Relaxed structures from a DFT study of an O vacancy near the interface of amorphous Al2O3 on amorphous InGaZnO4

They can include metastable forms and reference structures, such as a clean host or a free molecule. Learned potentials proposed many of the starting structures, and made any amorphous part.

A periodic cell (Al52Ga20In20O157Zn20, charge +1, net moment 1 μB), relaxed in r2SCAN:
269
Lattice="11 0 0 0 11 0 0 0 25.6374" pbc="T T T"
O 7.586 9.533 0.227
O 0.261 9.939 0.185
Ga 8.309 3.787 0.298
In 2.533 3.99 0.478
O 5.612 7.266 0.52
Zn 3.503 0.592 0.687
Zn 6.938 0.291 0.751
O 8.912 5.385 1.047
O 1.418 7.749 1.034
Ga 5.645 5.358 1.079
In 3.548 7.598 1.05
In 9.421 9.12 1.084
O 5.777 3.307 1.219
O 3.795 5.467 1.207
In 10.94 6.169 1.176
O 3.043 2.257 1.628
O 9.084 2.7 1.592
O 3.326 9.85 1.567
O 0.374 0.97 1.721
Zn 10.989 2.905 1.656
Zn 1.446 9.701 1.825
O 0.93 4.501 2.143
O 5.784 0.333 2.354
O 8.758 10.652 2.432
O 9.648 7.555 2.522
Ga 5.775 2.162 2.6
O 6.356 5.631 2.825
Zn 8.418 5.848 2.945
Ga 10.339 0.322 3.095
O 4.29 7.738 3.054
Ga 2.817 2.066 3.438
Zn 8.856 2.906 3.509
O 0.375 9.741 3.468
In 4.242 9.912 3.491
O 1.052 6.743 3.631
O 7.157 2.125 3.81
O 4.565 2.716 3.903
Zn 4.986 4.738 3.993
Ga 1.319 4.901 3.963
Ga 10.729 7.988 3.977
O 2.853 0.383 4.117
In 7.36 10.959 4.147
O 9.356 4.599 4.217
O 1.567 3.034 4.316
Zn 2.871 7.143 4.252
In 6.017 7.371 4.306
O 10.082 1.496 4.474
O 5.999 9.433 4.461
O 3.189 5.212 4.552
O 7.924 6.92 4.974
Zn 1.572 10.206 5.042
O 2.939 8.855 5.115
O 8.769 10.077 5.448
Ga 5.698 2.463 5.519
O 6.173 4.266 5.51
Zn 0.13 2.983 5.676
O 10.66 8.146 5.772
O 6.572 0.93 5.941
O 0.848 4.955 5.888
In 8.294 5.012 5.948
O 5.033 6.844 6.117
In 2.788 4.128 6.425
In 9.764 0.565 6.471
O 4.125 2.387 6.595
In 8.652 8.258 6.574
O 0.823 10.775 6.747
Zn 0.277 6.563 6.768
In 3.853 8.317 6.936
O 9.728 2.652 7.025
Zn 2.721 0.967 7.105
O 1.497 2.575 7.18
O 4.131 10.426 7.316
Zn 5.666 5.422 7.355
O 9.387 6.332 7.385
O 1.732 7.703 7.635
In 6.336 10.844 7.667
O 7.424 4.438 7.769
O 7.031 8.842 7.796
Ga 0.807 9.319 7.92
O 8.428 0.427 8.127
O 4.021 4.553 8.077
In 8.08 2.562 8.488
O 6.066 1.881 8.633
Ga 4.405 2.728 8.551
O 10.121 9.066 8.681
In 0.239 3.074 8.807
Zn 8.504 5.541 9.012
O 4.189 8.335 9.046
O 3.305 1.205 9.122
Ga 3.856 10.237 9.221
O 5.976 6.126 9.257
O 1.948 9.795 9.368
O 9.414 3.829 9.64
Zn 2.273 7.62 9.598
In 6.314 8.163 9.65
O 10.9 1.183 9.65
O 5.653 10.405 9.868
O 1.727 3.908 9.998
In 9.34 10.89 9.97
Zn 1.62 0.553 10.113
Ga 10.008 7.903 10.188
Ga 4.713 5.279 10.274
O 8.342 7.061 10.261
O 4.579 3.409 10.389
O 0.526 6.941 10.436
Zn 6.094 1.31 10.545
O 8.049 1.484 10.587
O 3.231 6.389 10.759
Ga 2.912 3 11.17
O 9.785 9.371 11.363
In 9.208 2.831 11.644
In 1.275 5.33 11.595
O 2.206 1.406 11.711
O 3.416 9.306 11.809
O 5.473 5.89 11.996
Zn 7.562 6.226 11.953
Ga 4.263 7.469 11.969
O 5.933 8.446 11.963
O 5.227 1.2 12.243
O 0.003 3.632 12.173
Zn 5.072 10.294 12.259
O 8.188 4.495 12.448
O 2.859 4.204 12.547
O 10.13 1.111 12.823
Ga 0.956 1.308 13.028
Ga 9.829 8.899 13.15
O 8.35 7.689 13.26
Ga 2.316 9.076 13.281
Zn 4.407 4.859 13.388
O 3.29 7.328 13.514
O 0.591 8.225 13.451
Ga 5.945 2 13.682
O 0.637 5.525 13.71
Ga 6.729 8.401 13.749
O 1.546 10.744 13.831
O 7.791 2.148 13.864
Al 0.018 3.924 13.908
O 5.887 3.8 14.035
O 6.303 10.16 14.034
Al 7.775 4.005 14.087
O 0.996 2.54 14.4
Al 0.708 6.93 14.671
O 9.574 9.874 14.678
In 9.315 0.986 14.79
O 9.518 3.791 14.884
O 7.494 5.526 15.069
O 3.138 9.226 15.12
O 5.758 7.594 15.225
Al 3.683 7.491 15.313
O 5.338 1.414 15.387
O 4.168 5.67 15.358
Al 1.952 10.455 15.522
Al 6.2 10.887 15.618
O 10.299 7.172 15.685
Al 5.862 5.699 15.846
O 2.026 6.729 15.783
O 3.111 3.354 15.9
Al 8.718 6.428 16.012
Al 1.454 2.466 16.132
Al 2.557 5.025 16.134
O 7.828 0.235 16.229
Al 9.901 8.904 16.172
O 2.338 0.938 16.316
O 8.226 8.162 16.301
O 0.587 9.636 16.349
Al 4.675 2.748 16.406
O 0.759 4.177 16.485
O 10.574 1.786 16.553
Al 9.87 3.519 16.695
O 5.78 4.099 16.789
O 5.56 9.74 16.792
Al 6.584 8.226 16.905
O 8.08 2.744 17.231
O 8.935 5.085 17.204
O 3.962 7.679 17.312
O 6.612 6.427 17.407
Al 7.31 4.263 17.626
Al 7.871 1.098 17.747
Al 4.223 9.314 17.83
O 2.655 5.179 17.915
O 2.77 10.206 17.901
O 4.426 1.925 17.962
Al 1.12 9.502 18.018
Al 2.839 1.062 18.137
O 1.584 2.388 18.172
O 10.123 8.918 18.273
Al 2.798 6.847 18.366
O 10.3 3.422 18.55
Al 1.161 4.26 18.469
Al 10.873 1.73 18.639
O 1.4 7.893 18.603
O 6.535 0.45 18.712
O 6.938 8.583 18.693
O 9.22 0.764 18.808
O 0.124 5.672 18.833
O 0.543 10.92 18.969
Al 7.256 6.811 19.108
Al 9.46 4.971 19.21
Al 10.683 7.331 19.165
O 7.467 4.691 19.332
O 8.966 6.758 19.288
Al 9.848 10.26 19.368
Al 5.175 1.452 19.543
O 4.647 9.303 19.612
Al 6.383 9.945 19.789
O 3.474 0.756 19.92
O 3.524 6.75 19.99
O 1.843 4.254 20.303
O 6.032 6.419 20.342
O 0.433 1.822 20.47
O 5.995 2.808 20.451
Al 4.928 7.744 20.689
Al 0.791 0.111 20.829
Al 6.172 4.631 20.757
O 9.748 4.676 20.949
O 10.964 7.441 20.925
O 1.923 9.687 20.892
O 5.797 0.333 20.96
Al 2.938 5.462 21.04
Al 3.661 10.266 21.02
O 10.14 10.306 21.091
O 6.653 8.898 21.249
Al 1.25 3.02 21.418
O 4.355 4.528 21.626
Al 1.389 8.155 21.741
Al 6.683 1.725 21.765
Al 0.017 5.749 21.78
O 3.911 8.574 21.886
O 1.815 6.388 22.078
O 8.27 2.415 22.229
O 7.136 4.856 22.307
Al 8.835 4.231 22.419
O 2.602 2.403 22.451
O 0.862 0.346 22.588
O 0.477 4.034 22.62
Al 7.274 9.499 22.749
O 3.815 10.984 22.761
Al 4.083 3.279 22.864
Al 10.406 10.217 22.953
O 7.159 0.271 23.108
O 5.504 2.186 23.078
O 9.761 5.949 23.067
O 8.945 9.085 23.154
Al 2.359 0.828 23.295
O 5.037 6.632 23.348
O 0.591 8.788 23.251
Al 4.232 8.136 23.542
Al 5.355 0.277 23.636
Al 6.495 5.803 23.679
Al 9.281 7.434 23.821
Al 8.572 1.679 23.854
O 5.724 9.286 23.921
O 9.902 0.549 24.215
O 9.286 3.579 24.182
O 7.551 7.176 24.184
Al 0.072 3.961 24.316
O 4.037 3.492 24.615
O 2.899 8.283 24.652
O 2.102 0.572 24.963
Al 1.049 8.441 24.988
Al 5.669 2.752 25.115
O 6.572 4.648 25.058
O 7.44 2.067 25.192
O 0.966 5.191 25.178
Al 6.6 8.281 25.214
O 5.174 0.89 25.284
O 0.55 2.603 25.32
O 10.252 7.666 25.268
Al 0.392 0.78 25.506

A periodic cell (Al52Ga20In20O157Zn20, charge +2), relaxed in r2SCAN:
269
Lattice="11 0 0 0 11 0 0 0 25.6374" pbc="T T T"
O 0.191 9.883 0.172
Ga 8.438 3.599 0.349
O 7.521 9.468 0.296
O 5.454 7.188 0.39
In 2.497 3.962 0.503
Zn 6.746 0.215 0.649
Zn 3.438 0.591 0.608
Ga 5.587 5.327 1.022
O 8.829 5.264 1.045
O 1.338 7.718 1.039
In 3.45 7.549 1.077
In 9.389 9.074 1.098
O 5.808 3.328 1.205
In 10.875 6.108 1.156
O 3.74 5.419 1.29
O 3.296 9.847 1.542
O 3.004 2.217 1.635
O 0.423 0.849 1.722
O 9.197 2.557 1.66
Zn 0.105 2.791 1.71
Zn 1.413 9.741 1.79
O 0.882 4.474 2.174
O 5.758 0.326 2.34
O 9.625 7.471 2.516
O 8.779 10.554 2.501
Ga 5.797 2.155 2.571
O 6.321 5.665 2.784
Zn 8.363 5.783 2.929
O 4.281 7.741 3.038
Ga 10.346 0.272 3.107
Ga 2.837 2.036 3.45
Zn 8.89 2.863 3.545
O 0.383 9.689 3.474
In 4.229 9.91 3.455
O 1.074 6.722 3.647
O 7.173 2.095 3.787
O 4.584 2.703 3.879
Zn 4.986 4.726 3.951
Ga 1.333 4.886 3.967
Ga 10.729 7.941 3.95
O 2.86 0.365 4.149
In 7.359 10.94 4.143
O 9.317 4.583 4.222
O 1.591 3.018 4.332
Zn 2.884 7.128 4.263
In 6 7.368 4.299
O 5.985 9.429 4.439
O 10.12 1.456 4.49
O 3.201 5.197 4.555
O 7.891 6.918 4.992
Zn 1.565 10.167 5.037
O 2.949 8.84 5.115
Ga 5.701 2.458 5.505
O 6.174 4.262 5.485
O 8.745 10.081 5.492
Zn 0.153 2.961 5.695
O 10.636 8.118 5.743
O 6.588 0.937 5.94
O 0.853 4.94 5.892
In 8.274 5.016 5.948
O 5.029 6.844 6.119
In 2.797 4.107 6.412
In 9.766 0.556 6.492
O 4.135 2.374 6.586
In 8.652 8.248 6.573
Zn 0.281 6.562 6.749
O 0.82 10.759 6.737
In 3.86 8.326 6.931
O 9.736 2.639 7.029
Zn 2.734 0.964 7.1
O 1.506 2.566 7.197
O 4.136 10.431 7.301
Zn 5.657 5.424 7.363
O 9.389 6.324 7.379
O 1.728 7.715 7.623
In 6.351 10.854 7.666
O 7.423 4.439 7.769
O 7.034 8.841 7.792
Ga 0.815 9.331 7.938
O 4.018 4.543 8.054
O 8.435 0.431 8.15
In 8.092 2.568 8.503
O 6.082 1.898 8.64
Ga 4.414 2.735 8.555
O 10.125 9.07 8.675
In 0.253 3.064 8.835
Zn 8.521 5.537 9.011
O 4.194 8.345 9.034
O 3.325 1.204 9.124
Ga 3.871 10.249 9.206
O 5.97 6.126 9.262
O 1.964 9.799 9.371
O 10.942 1.143 9.595
Zn 2.279 7.616 9.582
In 6.308 8.166 9.637
O 9.421 3.822 9.651
O 5.675 10.424 9.822
O 1.746 3.898 10.009
In 9.363 10.908 9.986
Zn 1.652 0.553 10.144
O 8.348 7.069 10.245
Ga 10.016 7.909 10.185
Ga 4.733 5.287 10.322
O 4.589 3.421 10.387
O 0.527 6.934 10.404
Zn 6.108 1.304 10.553
O 8.068 1.487 10.607
O 3.244 6.408 10.752
Ga 2.934 3.007 11.202
O 9.797 9.384 11.352
In 1.284 5.331 11.583
O 2.223 1.411 11.735
In 9.19 2.825 11.717
O 3.416 9.336 11.819
Zn 7.587 6.237 11.944
O 5.922 8.507 11.889
O 5.491 5.93 12.015
Ga 4.258 7.496 11.965
O 0.003 3.623 12.171
O 5.261 1.249 12.267
Zn 5.001 10.361 12.319
O 2.905 4.245 12.543
O 8.19 4.526 12.48
O 10.155 1.088 12.847
Ga 0.984 1.297 13.077
O 8.369 7.741 13.217
Ga 9.865 8.941 13.154
Ga 2.335 9.104 13.308
O 0.613 8.246 13.422
Zn 4.424 4.906 13.452
O 3.299 7.325 13.507
O 0.627 5.551 13.644
Ga 6.742 8.463 13.612
Ga 5.973 2.049 13.721
O 7.828 2.186 13.864
Al 0.043 3.943 13.908
O 1.595 10.755 13.893
O 6.26 10.181 14.05
O 5.918 3.844 14.097
Al 7.797 4.06 14.135
O 1.039 2.574 14.393
Al 0.73 6.935 14.625
O 9.623 9.874 14.706
In 9.334 0.99 14.831
O 9.539 3.855 14.886
O 5.812 7.619 15.094
O 3.23 9.243 15.09
O 7.502 5.581 15.16
Al 3.669 7.495 15.321
O 5.356 1.464 15.43
O 4.221 5.711 15.406
Al 2.041 10.442 15.598
Al 6.186 10.926 15.641
O 2.038 6.727 15.733
O 10.337 7.165 15.657
O 3.143 3.403 15.879
Al 5.886 5.727 15.963
Al 1.494 2.494 16.138
Al 8.793 6.424 16.068
O 7.821 0.205 16.214
Al 2.554 5.053 16.164
Al 10.021 8.904 16.189
O 2.342 0.96 16.34
O 0.775 4.211 16.446
O 8.337 8.19 16.41
O 0.688 9.576 16.367
O 10.595 1.799 16.505
Al 4.666 2.79 16.478
Al 6.619 8.254 16.555
Al 9.925 3.531 16.687
O 5.817 4.169 16.919
O 5.693 9.712 16.872
O 8.109 2.65 17.178
O 8.919 5.063 17.222
O 3.993 7.668 17.294
O 6.576 6.776 17.533
Al 7.393 4.121 17.691
Al 7.885 1.023 17.766
O 2.871 10.151 17.82
O 2.69 5.193 17.935
Al 4.318 9.272 17.89
O 4.335 1.959 17.989
O 1.589 2.466 18.148
Al 1.163 9.501 18.091
Al 2.715 0.999 18.196
O 10.31 8.914 18.32
O 10.274 3.387 18.523
Al 1.208 4.246 18.499
Al 2.938 6.83 18.457
Al 10.858 1.673 18.59
O 1.527 7.859 18.644
O 9.276 0.559 18.722
O 0.847 0.111 18.824
O 6.491 0.536 18.754
O 0.148 5.634 18.815
Al 7.405 7.205 19.142
Al 9.484 4.952 19.225
Al 10.817 7.304 19.175
O 9.046 6.764 19.254
O 7.674 9.091 19.258
O 7.599 4.546 19.358
Al 9.297 9.91 19.395
Al 5.131 1.517 19.526
O 4.77 9.288 19.647
O 3.52 0.707 19.932
Al 6.379 10.098 20.023
O 3.656 6.67 20.086
O 1.841 4.228 20.325
O 6.223 6.533 20.294
O 0.31 1.827 20.449
O 5.889 2.95 20.402
Al 6.329 4.73 20.641
Al 0.633 0.081 20.674
O 1.804 9.676 20.751
O 0.032 7.407 20.935
Al 3.523 10.191 20.946
O 9.784 4.675 20.966
O 10.04 10.228 20.99
O 5.93 0.5 21.072
Al 2.933 5.417 21.101
Al 5.007 7.615 21.069
Al 1.177 2.986 21.397
O 6.385 8.943 21.495
Al 6.632 1.986 21.714
Al 1.492 8.135 21.736
O 4.308 4.55 21.78
Al 0.036 5.751 21.811
O 3.602 8.558 21.891
O 1.816 6.338 22.132
O 8.241 2.43 22.263
O 7.159 4.877 22.258
O 2.539 2.345 22.419
O 0.801 0.281 22.468
Al 8.87 4.254 22.458
O 0.457 3.997 22.643
O 3.8 10.956 22.696
Al 3.978 3.253 22.895
O 5.098 6.867 22.888
Al 7.219 9.467 22.917
Al 10.389 10.151 22.861
O 5.483 2.238 23.09
O 9.729 5.942 23.064
O 8.921 9.042 23.142
Al 2.291 0.751 23.203
O 0.598 8.759 23.236
O 7.168 0.214 23.323
Al 6.382 5.838 23.544
Al 4.149 8.238 23.54
Al 5.329 0.355 23.557
Al 8.476 1.544 23.828
Al 9.21 7.399 23.822
O 5.614 9.29 24.037
O 9.887 0.505 24.175
O 9.295 3.584 24.218
O 7.45 7.19 24.158
Al 0.074 3.887 24.332
O 3.905 3.394 24.648
O 2.848 8.195 24.679
O 2.04 0.477 24.881
O 6.25 4.695 24.895
Al 0.988 8.395 24.976
Al 5.637 2.831 25.076
O 5.133 0.921 25.244
O 7.429 2.113 25.203
O 0.93 5.139 25.202
O 10.174 7.613 25.275
Al 6.514 8.254 25.255
O 0.538 2.535 25.351
Al 0.343 0.713 25.457

A periodic cell (Al52Ga20In20O157Zn20, charge +2), relaxed in r2SCAN:
269
Lattice="11 0 0 0 11 0 0 0 25.6374" pbc="T T T"
Al 0.38 1.067 0.023
O 7.494 9.591 0.235
O 10.993 10.103 0.157
Ga 8.456 3.587 0.432
O 5.657 7.28 0.405
In 2.61 3.938 0.538
Zn 6.724 0.281 0.629
Zn 3.55 0.547 0.551
Ga 5.704 5.394 0.948
O 1.443 7.658 0.9
O 5.884 3.373 1.145
In 3.646 7.575 1.09
In 9.279 9.126 1.13
O 8.826 5.232 1.173
O 3.848 5.431 1.265
In 10.782 6.235 1.268
Zn 1.358 9.569 1.477
O 3.271 9.813 1.489
O 3.243 2.194 1.646
O 9.289 2.559 1.716
O 0.55 1.062 1.834
Zn 0.131 2.995 2.025
O 1.012 4.692 2.054
O 5.65 0.364 2.291
Ga 5.615 2.198 2.497
O 8.778 10.633 2.526
O 9.573 7.541 2.616
O 6.329 5.718 2.791
Zn 8.337 5.819 3.018
Ga 10.387 0.333 3.06
O 4.301 7.776 3.075
O 0.418 9.725 3.349
Ga 2.794 2.053 3.424
In 4.2 9.962 3.426
Zn 8.771 2.854 3.565
O 1.057 6.813 3.649
O 7.037 2.127 3.727
O 4.515 2.787 3.898
Zn 4.996 4.784 3.917
Ga 1.365 4.976 3.924
O 1.366 3.046 4.017
Ga 10.723 8.051 3.98
In 7.356 10.992 4.144
O 2.879 0.435 4.224
O 9.32 4.546 4.253
Zn 2.884 7.174 4.266
In 6.027 7.43 4.311
O 5.966 9.495 4.426
O 10.061 1.458 4.492
O 3.191 5.215 4.546
O 7.9 6.933 5.025
Zn 1.538 10.2 4.97
O 2.933 8.887 5.104
Ga 5.716 2.504 5.453
O 6.183 4.312 5.475
O 8.717 10.083 5.505
Zn 0.119 3.007 5.607
O 0.875 4.958 5.838
O 10.663 8.184 5.779
O 6.645 1.015 5.952
In 8.277 5.024 5.97
O 5.014 6.87 6.103
In 2.818 4.18 6.444
In 9.767 0.568 6.478
O 4.161 2.433 6.575
In 8.667 8.27 6.612
Zn 0.292 6.573 6.727
O 0.818 10.774 6.697
In 3.852 8.358 6.913
Zn 2.766 0.992 7.013
O 9.752 2.665 7.022
O 1.512 2.589 7.071
O 4.167 10.463 7.268
Zn 5.666 5.463 7.36
O 9.416 6.326 7.378
O 1.736 7.713 7.605
In 6.367 10.873 7.643
O 7.417 4.457 7.785
O 7.03 8.857 7.804
Ga 0.806 9.332 7.882
O 8.444 0.441 8.143
O 4.03 4.58 8.078
In 8.091 2.574 8.49
Ga 4.428 2.745 8.537
O 6.085 1.897 8.642
O 10.123 9.069 8.655
In 0.253 3.054 8.759
Zn 8.54 5.537 9.019
O 4.183 8.371 9.011
O 3.306 1.225 9.074
Ga 3.866 10.281 9.165
O 5.958 6.15 9.265
O 1.959 9.809 9.322
O 10.94 1.143 9.539
O 9.431 3.819 9.634
Zn 2.276 7.651 9.578
In 6.284 8.187 9.644
O 5.655 10.434 9.829
O 1.731 3.885 9.96
In 9.367 10.914 9.982
Zn 1.643 0.555 10.104
O 8.348 7.069 10.24
Ga 10.013 7.913 10.172
Ga 4.714 5.29 10.301
O 4.583 3.419 10.371
O 0.526 6.942 10.393
Zn 6.107 1.31 10.555
O 8.065 1.487 10.596
O 3.228 6.414 10.738
Ga 2.92 2.997 11.163
O 9.79 9.382 11.346
In 1.274 5.323 11.553
O 2.202 1.404 11.703
In 9.185 2.837 11.689
O 3.385 9.313 11.816
Zn 7.559 6.237 11.934
O 5.898 8.49 11.898
O 5.466 5.918 12.01
Ga 4.234 7.479 11.975
O 0 3.623 12.149
O 5.241 1.234 12.258
Zn 4.98 10.344 12.284
O 2.892 4.237 12.503
O 8.169 4.52 12.464
O 10.134 1.097 12.824
Ga 0.962 1.301 13.048
Ga 9.837 8.923 13.149
O 8.33 7.737 13.214
Ga 2.312 9.092 13.307
Zn 4.402 4.885 13.441
O 0.593 8.235 13.42
O 3.275 7.317 13.524
O 0.649 5.527 13.641
Ga 6.701 8.444 13.645
Ga 5.943 2.028 13.72
O 7.8 2.171 13.866
Al 0.031 3.929 13.888
O 1.571 10.758 13.873
O 6.184 10.162 14.046
O 5.89 3.822 14.069
Al 7.769 4.042 14.118
O 1.05 2.573 14.372
Al 0.73 6.916 14.614
O 9.612 9.863 14.701
In 9.289 0.962 14.813
O 9.527 3.867 14.866
O 7.465 5.553 15.146
O 5.774 7.627 15.148
O 3.172 9.226 15.115
Al 3.641 7.483 15.343
O 5.301 1.462 15.432
O 4.188 5.691 15.412
O 10.329 7.141 15.631
Al 1.985 10.44 15.572
Al 6.082 10.899 15.635
O 2.008 6.694 15.763
O 3.103 3.359 15.912
Al 5.859 5.759 15.967
Al 8.778 6.398 16.013
Al 1.438 2.428 16.133
O 7.72 0.185 16.195
Al 2.526 5.009 16.17
Al 10.002 8.869 16.183
O 8.305 8.155 16.314
O 2.349 0.92 16.371
O 10.568 1.769 16.423
O 0.659 9.595 16.384
Al 4.651 2.795 16.494
O 0.744 4.14 16.498
Al 6.615 8.29 16.629
Al 9.894 3.48 16.676
O 5.79 4.175 16.906
O 5.583 9.712 16.89
O 8.078 2.665 17.116
O 8.928 5.06 17.206
O 3.916 7.653 17.338
O 6.553 6.74 17.503
Al 7.38 4.148 17.64
Al 7.786 1.052 17.716
O 2.622 5.132 17.942
O 4.358 1.984 18.036
Al 4.258 9.241 17.967
O 2.813 10.156 17.979
Al 1.087 9.516 18.12
Al 2.786 1.017 18.215
O 1.515 2.333 18.228
O 10.201 8.839 18.214
Al 2.8 6.789 18.417
O 10.252 3.334 18.548
Al 1.127 4.177 18.494
O 9.186 0.577 18.617
Al 10.804 1.595 18.731
O 1.443 7.871 18.661
O 6.472 0.537 18.816
O 0.117 5.622 18.834
O 7.517 9.048 18.929
O 0.57 10.948 19.015
Al 7.354 7.192 19.11
Al 9.453 4.94 19.226
Al 10.751 7.297 19.19
Al 9.149 9.894 19.174
O 7.603 4.52 19.317
O 8.995 6.756 19.301
Al 5.135 1.514 19.614
O 4.791 9.172 19.748
O 3.519 0.689 19.945
O 3.506 6.574 20.046
Al 6.397 10.074 20.037
O 6.139 6.491 20.205
O 1.739 4.127 20.322
O 5.967 2.906 20.465
O 0.17 1.703 20.633
Al 6.379 4.688 20.621
Al 4.819 7.466 20.916
O 1.69 9.682 20.887
O 9.567 10.225 20.9
Al 0.321 10.917 20.892
O 9.775 4.707 20.97
O 0.014 7.452 20.959
Al 3.424 10.208 20.996
O 5.841 0.464 21.144
Al 2.84 5.301 21.08
O 7.003 9.146 21.422
Al 1.078 2.937 21.452
Al 6.727 1.906 21.799
O 4.209 4.469 21.766
Al 10.995 5.784 21.789
Al 1.498 8.106 21.796
O 3.542 8.503 21.855
O 1.776 6.278 22.131
O 7.2 4.934 22.204
Al 8.292 9.949 22.216
O 8.317 2.556 22.293
O 2.446 2.276 22.445
Al 8.889 4.313 22.485
O 0.681 0.023 22.703
O 0.411 4.013 22.672
O 5.192 6.886 22.671
O 3.724 10.93 22.703
Al 3.954 3.156 22.875
O 7.447 0.345 23.117
O 5.516 2.235 23.085
O 9.754 6.007 23.087
Al 2.224 0.7 23.254
Al 5.427 0.153 23.442
Al 4.251 8.169 23.442
O 9.328 9.169 23.406
Al 6.435 5.903 23.466
O 0.885 8.465 23.518
Al 8.595 1.697 23.87
Al 9.206 7.435 23.915
O 5.426 9.362 24.033
Al 10.842 10.001 23.953
O 7.463 7.246 24.064
O 9.332 3.705 24.312
Al 0.09 4.123 24.37
O 10.023 0.874 24.451
O 3.91 3.365 24.623
O 3.173 7.559 24.62
O 6.239 4.751 24.805
Al 1.436 7.287 24.752
O 1.992 0.616 24.964
Al 5.676 2.842 24.988
O 0.916 5.567 25
O 5.199 0.888 25.129
Al 6.547 8.404 25.06
O 7.461 2.168 25.201
O 0.734 2.922 25.51
O 9.936 7.575 25.484
